Relaxed structures: I-42d CuAlS2(101) on R-3m B6As(01-12)

2 cells of CuAlS2(101) on 2 of B6As(01-12), with [010] along [01-1-1]; the film is strained by +4.8% and +0.6% in the plane and −2.1% along its normal. The learned potential PET-MAD placed the film on the substrate, for up to three pairs of terminations. DFT then relaxed up to 6 Å on each side of the interface, with the rest of the substrate held and the rest of the film rigid, and the same atoms of each slab alone.

The interface (16 Al, 20 As, 120 B, 16 Cu and 32 S atoms), relaxed in r2SCAN+rVV10:
204
Lattice="5.3108 0 0 0 12.26 0 0 0 50.4" pbc="T T F"
B 3.676 3.069 6.733
B 3.676 9.199 6.733
B 5.069 2.263 6.837
B 5.069 3.874 6.84
B 5.069 8.393 6.837
B 5.069 10.004 6.84
As 2.545 -0.001 6.897
As 2.545 6.129 6.897
B 3.617 1.594 7.591
B 3.618 4.538 7.594
B 3.617 7.724 7.591
B 3.618 10.668 7.594
B 0.916 3.068 7.914
B 0.916 9.198 7.914
B 2.628 3.066 8.096
B 2.628 9.196 8.096
B 5.209 1.631 8.406
B 5.207 4.504 8.409
B 5.209 7.761 8.406
B 5.207 10.634 8.409
As 0.968 0.002 8.747
As 0.968 6.133 8.747
B 3.733 2.108 9.317
B 3.731 4.021 9.32
B 3.733 8.238 9.317
B 3.731 10.151 9.32
B 5.227 3.066 9.405
B 5.227 9.196 9.405
B 1.864 0 10.524
B 1.864 6.13 10.524
B 3.347 0.954 10.592
B 3.347 5.176 10.592
B 3.347 7.084 10.592
B 3.347 11.306 10.592
As 0.895 3.064 11.145
As 0.895 9.194 11.145
B 1.884 1.383 11.556
B 1.884 4.747 11.556
B 1.884 7.513 11.556
B 1.884 10.877 11.556
B 4.444 0 11.809
B 4.444 6.13 11.809
B 0.883 0 12.052
B 0.883 6.13 12.052
B 3.443 1.383 12.304
B 3.443 4.747 12.304
B 3.443 7.513 12.304
B 3.443 10.877 12.304
As 4.429 3.065 12.726
As 4.429 9.195 12.726
B 3.48 0 13.342
B 1.979 0.95 13.278
B 1.979 5.18 13.278
B 3.48 6.13 13.342
B 1.979 7.08 13.278
B 1.979 11.31 13.278
B 1.575 2.115 14.541
B 0.074 3.065 14.477
B 1.575 4.014 14.541
B 1.575 8.245 14.541
B 0.074 9.195 14.477
B 1.575 10.145 14.541
As 4.436 0 15.093
As 4.436 6.13 15.093
B 0.111 1.682 15.515
B 0.111 4.448 15.515
B 0.111 7.812 15.515
B 0.111 10.578 15.515
B 2.671 3.065 15.767
B 2.671 9.195 15.767
B 4.42 3.065 16.01
B 4.42 9.195 16.01
B 1.67 1.682 16.262
B 1.67 4.448 16.262
B 1.67 7.812 16.262
B 1.67 10.578 16.262
As 2.656 0 16.684
As 2.656 6.13 16.684
B 0.206 2.115 17.236
B 0.206 4.014 17.236
B 0.206 8.245 17.236
B 0.206 10.145 17.236
B 1.707 3.065 17.3
B 1.707 9.195 17.3
B 3.612 0 18.435
B 3.612 6.13 18.435
B 5.113 0.95 18.499
B 5.113 5.18 18.499
B 5.113 7.08 18.499
B 5.113 11.31 18.499
As 2.663 3.065 19.051
As 2.663 9.195 19.051
B 3.649 1.383 19.473
B 3.649 4.747 19.473
B 3.649 7.513 19.473
B 3.649 10.877 19.473
B 0.898 0 19.725
B 0.898 6.13 19.725
B 2.647 0 19.968
B 2.647 6.13 19.968
B 5.208 1.383 20.221
B 5.208 4.747 20.221
B 5.208 7.513 20.221
B 5.208 10.877 20.221
As 0.879 3.061 20.633
As 0.889 9.197 20.639
B 3.738 0.94 21.212
B 3.743 5.176 21.161
B 5.23 6.132 21.223
B 3.747 7.086 21.177
B 3.75 11.311 21.217
B 5.245 0.001 21.3
B 1.839 3.057 22.371
B 3.347 4.012 22.392
B 3.366 8.244 22.443
B 1.86 9.192 22.381
B 3.325 2.109 22.479
B 3.353 10.142 22.502
As 0.892 6.142 22.905
As 0.867 -0.001 23.15
B 1.903 4.499 23.3
B 1.915 7.771 23.351
B 1.848 1.73 23.52
B 1.878 10.53 23.486
B 4.436 3.116 23.638
B 4.453 9.15 23.726
B 0.874 3.167 23.887
B 0.887 9.106 23.9
B 3.473 4.547 24.044
B 3.476 7.735 24.14
B 3.418 1.759 24.231
B 3.44 10.512 24.265
As 4.554 6.124 24.624
As 4.316 0.027 24.796
B 1.999 4.225 25.011
B 1.962 8.066 25.08
B 1.978 9.865 25.126
B 1.989 2.462 25.176
B 3.541 3.273 25.173
B 3.492 9.012 25.303
Al 1.326 6.105 26.05
S 1.504 11.032 26.497
S 4.539 3.564 26.687
Al 3.242 0.217 27.011
S 4.219 8.564 27.05
S 1.698 1.884 27.084
Al 2.808 3.814 27.97
Al 0.172 10.08 28.039
S 1.614 5.709 28.352
Cu 2.962 7.581 28.789
S 4.309 11.863 28.817
Cu 0.099 1.526 29.266
S 1.519 9.299 29.662
S 4.14 3.322 29.786
Cu 0.242 5.171 30.192
Cu 2.72 11.136 30.348
S 4.179 6.974 30.768
S 1.583 0.835 30.854
Al 0.188 8.722 31.404
Al 2.856 2.633 31.462
S 1.605 4.447 31.979
S 4.261 10.577 31.979
Al 0.194 0.159 32.543
Al 2.849 6.289 32.543
S 4.227 1.984 33.103
S 1.572 8.114 33.103
Cu 0.173 3.854 33.708
Cu 2.828 9.984 33.708
S 4.175 5.693 34.283
S 1.519 11.823 34.283
Cu 2.832 1.402 34.861
Cu 0.177 7.532 34.861
S 1.57 3.271 35.464
S 4.226 9.401 35.464
Al 2.85 5.097 36.024
Al 0.195 11.227 36.024
S 4.261 0.809 36.589
S 1.605 6.939 36.589
Al 0.194 2.651 37.154
Al 2.849 8.781 37.154
S 4.227 4.477 37.714
S 1.572 10.607 37.714
Cu 2.828 0.216 38.319
Cu 0.173 6.346 38.319
S 1.519 2.056 38.894
S 4.175 8.186 38.894
Cu 2.84 3.861 39.492
Cu 0.184 9.991 39.492
S 1.56 5.717 40.049
S 4.215 11.847 40.049
Al 0.205 1.379 40.623
Al 2.861 7.509 40.623
S 4.294 3.235 41.178
S 1.639 9.365 41.178
Al 0.286 5.047 41.85
Al 2.941 11.177 41.85
S 1.675 0.832 42.286
S 4.33 6.963 42.286
Cu 2.522 3.044 42.519
Cu 5.177 9.174 42.519
Cu 2.796 5.754 43.161
Cu 0.141 11.884 43.161
S 1.263 4.403 43.734
S 3.918 10.533 43.734

The strained slab of I-42d CuAlS2(101) alone (16 Al, 16 Cu and 32 S atoms), relaxed in r2SCAN+rVV10:
64
Lattice="5.3108 0 0 0 12.26 0 0 0 30.72" pbc="T T F"
S 4.21 4.606 6.621
S 1.555 10.736 6.62
S 1.605 2.097 7.575
S 4.26 8.227 7.575
Al 2.453 0.066 7.779
Al 5.108 6.197 7.78
Al 2.897 3.841 8.219
Al 0.241 9.971 8.219
S 1.656 5.709 8.906
S 4.311 11.839 8.906
Cu 0.307 1.458 9.364
Cu 2.963 7.588 9.364
S 4.199 3.23 10.011
S 1.544 9.36 10.011
Cu 0.194 5.077 10.566
Cu 2.85 11.207 10.566
S 1.585 0.808 11.207
S 4.241 6.938 11.207
Al 2.891 2.611 11.752
Al 0.236 8.742 11.752
S 1.617 4.422 12.325
S 4.272 10.552 12.325
Al 0.205 0.134 12.889
Al 2.861 6.264 12.889
S 4.239 1.96 13.449
S 1.583 8.09 13.449
Cu 0.184 3.829 14.054
Cu 2.84 9.959 14.054
S 4.186 5.668 14.629
S 1.531 11.798 14.629
Cu 2.844 1.377 15.207
Cu 0.189 7.507 15.207
S 1.582 3.246 15.81
S 4.237 9.376 15.81
Al 2.862 5.072 16.37
Al 0.206 11.202 16.37
S 4.272 0.784 16.935
S 1.617 6.915 16.935
Al 0.205 2.627 17.5
Al 2.861 8.757 17.5
S 4.239 4.452 18.059
S 1.583 10.582 18.059
Cu 2.84 0.192 18.665
Cu 0.184 6.322 18.665
S 1.531 2.031 19.24
S 4.186 8.161 19.24
Cu 2.851 3.836 19.837
Cu 0.196 9.966 19.837
S 1.571 5.693 20.395
S 4.226 11.823 20.395
Al 0.217 1.355 20.969
Al 2.872 7.485 20.969
S 4.306 3.21 21.524
S 1.65 9.34 21.524
Al 0.297 5.022 22.195
Al 2.953 11.152 22.195
S 1.687 0.808 22.632
S 4.342 6.938 22.632
Cu 2.533 3.019 22.865
Cu 5.189 9.149 22.865
Cu 2.808 5.73 23.507
Cu 0.152 11.86 23.507
S 1.275 4.378 24.08
S 3.93 10.508 24.08

The interface (16 Al, 20 As, 120 B, 16 Cu and 32 S atoms), relaxed in r2SCAN+rVV10:
204
Lattice="5.3108 0 0 0 12.26 0 0 0 50.4" pbc="T T F"
B 3.676 3.069 6.679
B 3.676 9.199 6.679
As 2.545 -0.001 6.843
B 5.069 2.263 6.783
B 5.069 3.874 6.786
As 2.545 6.129 6.843
B 5.069 8.393 6.783
B 5.069 10.004 6.786
B 3.617 1.594 7.536
B 3.618 4.538 7.54
B 3.617 7.724 7.536
B 3.618 10.668 7.54
B 0.916 3.068 7.86
B 0.916 9.198 7.86
B 2.628 3.066 8.042
B 2.628 9.196 8.042
B 5.209 1.631 8.352
B 5.207 4.504 8.355
B 5.209 7.761 8.352
B 5.207 10.634 8.355
As 0.968 0.002 8.692
As 0.968 6.133 8.692
B 3.733 2.108 9.262
B 3.731 4.021 9.265
B 3.733 8.238 9.262
B 3.731 10.151 9.265
B 5.227 3.066 9.35
B 5.227 9.196 9.35
B 1.864 0 10.469
B 3.347 0.954 10.537
B 3.347 5.176 10.537
B 1.864 6.13 10.469
B 3.347 7.084 10.537
B 3.347 11.306 10.537
As 0.895 3.064 11.091
As 0.895 9.194 11.091
B 1.884 1.383 11.502
B 1.884 4.747 11.502
B 1.884 7.513 11.502
B 1.884 10.877 11.502
B 4.444 0 11.755
B 4.444 6.13 11.755
B 0.883 0 11.997
B 0.883 6.13 11.997
B 3.443 1.383 12.25
B 3.443 4.747 12.25
B 3.443 7.513 12.25
B 3.443 10.877 12.25
As 4.429 3.065 12.672
As 4.429 9.195 12.672
B 1.979 0.95 13.223
B 1.979 5.18 13.223
B 1.979 7.08 13.223
B 1.979 11.31 13.223
B 3.48 0 13.288
B 3.48 6.13 13.288
B 0.074 3.065 14.422
B 0.074 9.195 14.422
B 1.575 2.115 14.487
B 1.575 4.014 14.487
B 1.575 8.245 14.487
B 1.575 10.145 14.487
As 4.436 0 15.038
As 4.436 6.13 15.038
B 0.111 1.682 15.46
B 0.111 4.448 15.46
B 0.111 7.812 15.46
B 0.111 10.578 15.46
B 2.671 3.065 15.713
B 2.671 9.195 15.713
B 4.42 3.065 15.955
B 4.42 9.195 15.955
B 1.67 1.682 16.208
B 1.67 4.448 16.208
B 1.67 7.812 16.208
B 1.67 10.578 16.208
As 2.656 0 16.63
As 2.656 6.13 16.63
B 0.206 2.115 17.181
B 1.707 3.065 17.246
B 0.206 4.014 17.181
B 0.206 8.245 17.181
B 1.707 9.195 17.246
B 0.206 10.145 17.181
B 3.612 0 18.381
B 5.113 0.95 18.445
B 5.113 5.18 18.445
B 3.612 6.13 18.381
B 5.113 7.08 18.445
B 5.113 11.31 18.445
As 2.663 3.065 18.996
As 2.663 9.195 18.996
B 3.649 1.383 19.418
B 3.649 4.747 19.418
B 3.649 7.513 19.418
B 3.649 10.877 19.418
B 0.898 0 19.671
B 0.898 6.13 19.671
B 2.647 0 19.913
B 2.647 6.13 19.913
B 5.208 1.383 20.166
B 5.208 4.747 20.166
B 5.208 7.513 20.166
B 5.208 10.877 20.166
As 0.892 3.065 20.596
As 0.883 9.199 20.567
B 3.751 0.946 21.148
B 3.746 5.178 21.126
B 3.743 7.078 21.133
B 5.238 6.127 21.19
B 3.749 11.313 21.151
B 5.248 12.257 21.21
B 1.871 3.067 22.346
B 1.838 9.204 22.302
B 3.368 2.107 22.439
B 3.365 4.023 22.389
B 3.322 8.242 22.405
B 3.33 10.145 22.441
As 0.857 6.12 22.927
As 0.852 12.257 22.985
B 1.843 7.787 23.302
B 1.897 1.653 23.369
B 1.907 4.489 23.357
B 1.862 10.587 23.37
B 4.473 3.062 23.658
B 4.409 9.165 23.662
B 0.891 3.081 23.85
B 0.845 9.185 23.783
B 3.492 4.47 24.084
B 3.4 7.716 24.103
B 3.486 1.637 24.174
B 3.434 10.599 24.207
As 4.524 6.128 24.647
As 4.537 12.241 24.753
B 1.982 2.218 25.003
B 2.072 3.93 24.988
B 1.896 8.324 24.964
B 1.955 10.009 25.043
B 3.467 3.107 25.123
B 3.45 9.075 25.169
Cu 0.628 7.146 26.306
Cu 2.551 11.549 26.417
S 1.69 1.36 26.658
S 4.279 8.702 26.846
Cu 0.977 9.713 26.838
Cu 2.979 4.119 26.888
S 1.779 5.913 27.807
S 4.315 11.799 27.98
Al 0.156 1.438 28.273
Al 2.978 7.775 28.448
S 4.328 3.424 28.704
S 1.645 9.505 29.056
Al 0.309 5.191 29.436
Al 2.867 11.376 29.588
S 1.558 0.935 30.051
S 4.332 6.976 30.07
Cu 2.973 2.734 30.535
Cu 0.194 8.861 30.702
S 1.58 4.527 31.192
S 4.22 10.688 31.278
Cu 0.228 0.229 31.799
Cu 2.884 6.359 31.799
S 4.277 2.098 32.403
S 1.621 8.228 32.403
Al 0.246 3.925 32.963
Al 2.901 10.055 32.963
S 4.312 5.767 33.528
S 1.656 11.897 33.528
Al 2.9 1.479 34.092
Al 0.245 7.609 34.092
S 1.623 3.304 34.652
S 4.278 9.434 34.652
Cu 2.879 5.174 35.257
Cu 0.224 11.304 35.257
S 4.226 0.883 35.832
S 1.57 7.013 35.832
Cu 0.228 2.722 36.41
Cu 2.884 8.852 36.41
S 4.277 4.591 37.013
S 1.621 10.721 37.013
Al 2.901 0.287 37.574
Al 0.246 6.417 37.574
S 1.656 2.129 38.139
S 4.312 8.259 38.139
Al 2.9 3.971 38.703
Al 0.245 10.101 38.703
S 1.616 5.77 39.256
S 4.272 11.9 39.256
Cu 0.181 1.508 39.906
Cu 2.836 7.638 39.906
S 4.221 3.364 40.443
S 1.566 9.494 40.443
Cu 0.371 5.141 41.1
Cu 3.027 11.271 41.1
S 1.67 0.864 41.538
S 4.326 6.994 41.538
Al 2.91 2.734 42.229
Al 0.255 8.864 42.229
Al 5.124 0.375 42.666
Al 2.468 6.505 42.666
S 1.627 4.476 42.903
S 4.282 10.606 42.903
S 4.225 1.965 43.825
S 1.569 8.095 43.825

The strained slab of I-42d CuAlS2(101) alone (16 Al, 16 Cu and 32 S atoms), relaxed in r2SCAN+rVV10:
64
Lattice="5.3108 0 0 0 12.26 0 0 0 30.72" pbc="T T F"
S 1.352 2.172 6.647
S 4.007 8.302 6.647
Cu 2.905 0.818 7.164
Cu 0.249 6.948 7.163
Cu 2.648 3.511 7.855
Cu 5.304 9.641 7.855
S 1.764 5.728 8.071
S 4.419 11.858 8.071
Al 0.382 1.501 8.526
Al 3.037 7.631 8.526
S 4.398 3.311 9.199
S 1.743 9.441 9.199
Al 0.308 5.172 9.747
Al 2.964 11.302 9.747
S 1.652 0.824 10.314
S 4.307 6.954 10.314
Cu 2.931 2.683 10.877
Cu 0.276 8.813 10.877
S 1.61 4.503 11.482
S 4.265 10.633 11.482
Cu 0.264 0.183 12.049
Cu 2.92 6.313 12.049
S 4.313 2.052 12.653
S 1.658 8.182 12.653
Al 0.282 3.879 13.213
Al 2.938 10.009 13.213
S 4.348 5.721 13.778
S 1.693 11.851 13.778
Al 2.937 1.433 14.342
Al 0.281 7.563 14.342
S 1.659 3.258 14.902
S 4.314 9.388 14.902
Cu 2.915 5.128 15.507
Cu 0.26 11.258 15.507
S 4.262 0.837 16.082
S 1.607 6.967 16.082
Cu 0.264 2.676 16.66
Cu 2.92 8.806 16.66
S 4.313 4.545 17.264
S 1.658 10.675 17.264
Al 2.938 0.241 17.824
Al 0.282 6.371 17.824
S 1.693 2.083 18.389
S 4.348 8.213 18.389
Al 2.937 3.926 18.953
Al 0.281 10.056 18.953
S 1.653 5.724 19.506
S 4.308 11.854 19.506
Cu 0.217 1.462 20.156
Cu 2.872 7.592 20.156
S 4.258 3.318 20.694
S 1.602 9.448 20.694
Cu 0.408 5.095 21.349
Cu 3.063 11.225 21.349
S 1.707 0.818 21.788
S 4.362 6.948 21.788
Al 2.946 2.688 22.479
Al 0.291 8.819 22.479
Al 5.16 0.329 22.916
Al 2.505 6.459 22.916
S 1.663 4.43 23.153
S 4.318 10.56 23.153
S 4.261 1.919 24.075
S 1.606 8.049 24.075
